Relaxed structures from a DFT study of C on O's site next to Ti on Ga's site in Ga2O3 (C2/m); at a 4-fold site of O and a 6-fold site of Ga

They can include metastable forms, forms that only their symmetry keeps from distorting, and reference structures, such as a clean host or a free molecule. Many lattices were held, and may come from another functional. Learned potentials proposed many of the starting structures, and made any amorphous part.

A supercell with the defect (1 C, 31 Ga, 47 O and 1 Ti atoms, charge -1), relaxed in r2SCAN:
80
Lattice="-7.5171 -1.5199 5.6388 -6.1283 7.5996 -0.0022 -4.7395 -7.5996 -5.6432" pbc="T T T"
O -8.828 -3.036 -5.279
Ga -6.955 -6.083 -4.58
Ga -6.961 -3.034 -4.571
O -5.037 -6.072 -4.288
O -11.164 -1.527 -4.298
Ga -10.153 -3.025 -3.96
Ga -10.18 -0.004 -4.012
O -7.283 -7.607 -3.43
O -7.302 -4.565 -3.413
O -7.341 -1.513 -3.434
O -9.745 3.108 -2.263
O -9.682 -6.086 -2.217
O -9.674 -3.041 -2.192
O -3.545 -1.516 -2.213
O -9.761 -0.053 -2.242
Ga -12.979 -3.071 -1.696
Ga -6.857 -1.483 -1.654
Ga -12.911 -0.004 -1.662
Ga -6.842 1.529 -1.658
Ga -6.792 -4.559 -1.644
O -11.956 -4.573 -1.373
O -5.852 -3.004 -1.387
O -11.975 -1.561 -1.392
O -5.785 -0.007 -1.434
O -11.911 1.519 -1.376
O -5.78 3.059 -1.424
Ga -10.029 -7.604 -1.063
Ga -10.036 -4.567 -1.056
Ga -3.915 -0.001 -1.052
Ga -9.97 1.541 -1.125
Ga -3.941 -3.021 -1.046
Ga -10.068 -1.531 -1.026
O -8.147 -4.576 -0.357
O -14.296 -3.045 -0.363
O -14.273 0.003 -0.382
O -8.163 4.631 -0.387
O -8.176 -1.537 -0.342
O -2.031 0.013 -0.348
C -8.177 1.493 -0.342
O -10.218 -6.087 0.33
O -16.346 -1.515 0.336
O -10.225 -3.081 0.35
O -4.1 -1.487 0.359
O -10.295 -0.137 0.405
O -4.092 1.521 0.36
O -10.275 3.154 0.351
Ga -8.319 3.02 0.947
Ga -14.466 -1.524 1.039
Ti -8.384 0.17 1.03
Ga -14.445 1.52 1.034
Ga -8.333 6.069 1.034
Ga -8.342 -3.031 1.053
O -12.572 -4.544 1.344
O -6.441 -3.029 1.397
O -12.575 -1.548 1.37
O -6.44 0.003 1.425
O -12.536 1.528 1.37
O -6.405 3.062 1.431
Ga -11.567 -6.061 1.618
Ga -11.551 -3.044 1.662
Ga -5.43 -1.521 1.663
Ga -11.604 -0.022 1.695
Ga -5.427 1.533 1.653
Ga -11.552 3.056 1.669
O -8.691 -4.572 2.193
O -8.707 -1.556 2.219
O -14.778 0.002 2.165
O -8.678 4.529 2.168
O -8.789 1.505 2.325
O -11.065 0.002 3.446
O -11.051 3.051 3.438
O -11.056 6.074 3.426
Ga -8.223 -1.541 3.971
Ga -14.339 3.03 3.964
Ga -8.209 1.5 4.055
O -7.207 -0.023 4.274
O -13.333 4.553 4.262
Ga -11.43 1.527 4.588
Ga -11.434 4.558 4.59
O -9.562 1.518 5.325

A supercell with the defect (1 C, 31 Ga, 47 O and 1 Ti atoms, charge -1), relaxed in HSE06:
80
Lattice="-7.5171 -1.5199 5.6388 -6.1283 7.5996 -0.0022 -4.7395 -7.5996 -5.6432" pbc="T T T"
O -8.823 -3.036 -5.268
Ga -6.952 -6.085 -4.579
Ga -6.959 -3.035 -4.57
O -5.031 -6.073 -4.291
O -11.157 -1.53 -4.303
Ga -10.159 -3.028 -3.963
Ga -10.186 -0.007 -4.019
O -7.256 -7.607 -3.428
O -7.276 -4.567 -3.411
O -7.317 -1.513 -3.433
O -9.765 3.112 -2.271
O -9.704 -6.086 -2.218
O -9.699 -3.042 -2.193
O -3.572 -1.517 -2.214
O -9.783 -0.055 -2.249
Ga -12.969 -3.071 -1.693
Ga -6.851 -1.485 -1.654
Ga -12.905 -0.004 -1.659
Ga -6.837 1.528 -1.652
Ga -6.787 -4.56 -1.641
O -11.963 -4.577 -1.37
O -5.858 -3.006 -1.383
O -11.98 -1.56 -1.384
O -5.792 -0.009 -1.424
O -11.911 1.519 -1.37
O -5.788 3.06 -1.412
Ga -9.968 1.546 -1.151
Ga -10.03 -7.603 -1.066
Ga -10.039 -4.567 -1.056
Ga -3.92 -0.002 -1.052
Ga -3.946 -3.021 -1.045
Ga -10.07 -1.531 -1.027
O -8.148 -4.578 -0.366
O -14.297 -3.044 -0.376
O -8.177 -1.534 -0.353
O -14.274 0.004 -0.391
O -2.032 0.013 -0.357
O -8.165 4.634 -0.399
C -8.19 1.493 -0.347
O -10.214 -6.087 0.34
O -16.341 -1.514 0.345
O -10.222 -3.086 0.361
O -4.099 -1.481 0.371
O -10.286 -0.157 0.427
O -4.09 1.52 0.373
O -10.274 3.173 0.364
Ga -8.32 3.022 0.941
Ga -14.461 -1.522 1.041
Ti -8.388 0.17 1.019
Ga -14.44 1.521 1.037
Ga -8.33 6.068 1.035
Ga -8.339 -3.029 1.059
O -12.568 -4.544 1.338
O -6.437 -3.027 1.392
O -12.57 -1.548 1.369
O -6.441 0.006 1.416
O -12.527 1.527 1.366
O -6.399 3.061 1.424
Ga -11.574 -6.06 1.61
Ga -11.557 -3.044 1.659
Ga -5.441 -1.516 1.658
Ga -11.607 -0.023 1.694
Ga -5.435 1.532 1.651
Ga -11.556 3.059 1.666
O -8.664 -4.572 2.197
O -8.682 -1.558 2.225
O -14.751 0.004 2.167
O -8.651 4.529 2.171
O -8.771 1.489 2.323
O -11.092 0.001 3.448
O -11.076 3.051 3.437
O -11.082 6.077 3.422
Ga -8.215 -1.539 3.974
Ga -14.331 3.033 3.968
Ga -8.208 1.498 4.053
O -7.212 -0.021 4.283
O -13.335 4.555 4.269
Ga -11.435 1.527 4.588
Ga -11.434 4.56 4.586
O -9.564 1.517 5.315

A supercell with the defect (1 C, 31 Ga, 47 O and 1 Ti atoms, charge -1), relaxed in PBEsol:
80
Lattice="-7.5171 -1.5199 5.6388 -6.1283 7.5996 -0.0022 -4.7395 -7.5996 -5.6432" pbc="T T T"
O -8.829 -3.036 -5.279
Ga -6.955 -6.085 -4.575
Ga -6.963 -3.034 -4.564
O -5.035 -6.074 -4.287
O -11.16 -1.528 -4.3
Ga -10.153 -3.026 -3.958
Ga -10.18 -0.005 -4.01
O -7.288 -7.61 -3.43
O -7.308 -4.567 -3.41
O -7.347 -1.512 -3.433
O -9.738 3.107 -2.263
O -9.678 -6.086 -2.219
O -9.668 -3.041 -2.191
O -3.537 -1.515 -2.215
O -9.752 -0.053 -2.241
Ga -12.978 -3.071 -1.7
Ga -6.861 -1.481 -1.652
Ga -12.909 -0.004 -1.663
Ga -6.845 1.531 -1.66
Ga -6.789 -4.559 -1.644
O -11.958 -4.573 -1.373
O -5.855 -3.003 -1.388
O -11.975 -1.561 -1.394
O -5.788 -0.006 -1.438
O -11.909 1.518 -1.376
O -5.783 3.06 -1.426
Ga -10.028 -7.603 -1.067
Ga -10.037 -4.567 -1.06
Ga -3.943 -3.022 -1.051
Ga -3.919 -0.001 -1.055
Ga -9.967 1.54 -1.123
Ga -10.066 -1.53 -1.026
O -8.146 -4.576 -0.357
O -14.295 -3.045 -0.365
O -14.271 0.004 -0.383
O -8.163 4.63 -0.39
O -8.176 -1.532 -0.338
O -2.031 0.012 -0.349
C -8.175 1.486 -0.341
O -10.219 -6.087 0.329
O -16.346 -1.515 0.334
O -10.225 -3.08 0.35
O -4.102 -1.487 0.358
O -10.294 -0.136 0.41
O -4.094 1.519 0.36
O -10.274 3.15 0.35
Ga -8.314 3.015 0.939
Ga -14.465 -1.524 1.04
Ga -14.444 1.521 1.036
Ga -8.332 6.067 1.036
Ga -8.339 -3.03 1.051
Ti -8.393 0.172 1.053
O -12.571 -4.545 1.343
O -6.438 -3.029 1.397
O -12.573 -1.549 1.367
O -6.446 0.004 1.424
O -12.534 1.529 1.37
O -6.402 3.061 1.43
Ga -11.568 -6.062 1.619
Ga -11.553 -3.045 1.662
Ga -5.434 -1.518 1.662
Ga -11.608 -0.023 1.696
Ga -5.431 1.53 1.652
Ga -11.55 3.057 1.671
O -8.696 -4.57 2.191
O -8.702 -1.547 2.213
O -14.78 0.003 2.162
O -8.68 4.523 2.164
O -8.796 1.5 2.337
O -11.061 0.002 3.446
O -11.045 3.051 3.439
O -11.051 6.075 3.423
Ga -8.223 -1.538 3.969
Ga -14.338 3.032 3.961
Ga -8.209 1.501 4.065
O -7.209 -0.023 4.275
O -13.336 4.555 4.258
Ga -11.433 1.527 4.586
Ga -11.435 4.559 4.587
O -9.564 1.517 5.33

A supercell with the defect (1 C, 31 Ga, 47 O and 1 Ti atoms, charge -1), relaxed in RPBE:
80
Lattice="-7.5171 -1.5199 5.6388 -6.1283 7.5996 -0.0022 -4.7395 -7.5996 -5.6432" pbc="T T T"
O -8.839 -3.036 -5.292
Ga -6.965 -6.085 -4.566
Ga -6.969 -3.034 -4.557
O -5.043 -6.073 -4.275
O -11.168 -1.526 -4.285
Ga -10.144 -3.022 -3.954
Ga -10.174 -0.002 -4.005
O -7.34 -7.61 -3.422
O -7.357 -4.566 -3.404
O -7.393 -1.512 -3.428
O -9.682 3.102 -2.264
O -9.63 -6.087 -2.228
O -9.614 -3.039 -2.197
O -3.491 -1.515 -2.219
O -9.697 -0.051 -2.246
Ga -12.988 -3.071 -1.702
Ga -6.868 -1.479 -1.655
Ga -12.914 -0.004 -1.664
Ga -6.852 1.532 -1.659
Ga -6.794 -4.56 -1.646
O -5.781 -0.005 -1.459
O -11.95 -4.571 -1.385
O -5.847 -3.002 -1.404
O -11.966 -1.562 -1.414
O -11.901 1.518 -1.392
O -5.776 3.06 -1.444
Ga -10.019 -7.605 -1.077
Ga -10.027 -4.567 -1.07
Ga -3.934 -3.024 -1.06
Ga -3.911 -0.001 -1.062
Ga -9.955 1.535 -1.108
Ga -10.056 -1.529 -1.036
O -14.285 -3.046 -0.35
O -14.262 0.003 -0.369
O -8.154 4.626 -0.375
O -8.137 -4.573 -0.345
O -8.165 -1.525 -0.322
O -2.023 0.013 -0.335
C -8.156 1.486 -0.324
O -10.229 -6.088 0.316
O -10.236 -3.076 0.336
O -16.357 -1.515 0.322
O -4.113 -1.491 0.345
O -4.107 1.519 0.346
O -10.287 3.134 0.334
O -10.306 -0.115 0.387
Ga -8.321 3.013 0.949
Ga -14.475 -1.523 1.048
Ga -14.457 1.52 1.045
Ga -8.342 6.068 1.047
Ga -8.349 -3.029 1.06
Ti -8.393 0.175 1.053
O -12.575 -4.547 1.36
O -6.445 -3.032 1.41
O -12.578 -1.548 1.373
O -6.451 -0.002 1.441
O -12.545 1.528 1.38
O -6.41 3.067 1.45
Ga -11.559 -6.064 1.627
Ga -11.546 -3.044 1.666
Ga -5.426 -1.523 1.666
Ga -11.601 -0.021 1.698
Ga -5.43 1.531 1.652
Ga -11.545 3.053 1.674
O -8.748 -4.569 2.198
O -8.755 -1.546 2.217
O -14.839 0.002 2.172
O -8.733 4.523 2.17
O -8.836 1.507 2.336
O -11.014 0.001 3.439
O -11.001 3.051 3.434
O -11 6.072 3.418
Ga -8.234 -1.539 3.964
Ga -14.346 3.03 3.959
Ga -8.211 1.501 4.057
O -13.332 4.555 4.245
O -7.202 -0.024 4.258
Ga -11.423 1.526 4.579
Ga -11.429 4.559 4.582
O -9.553 1.518 5.339
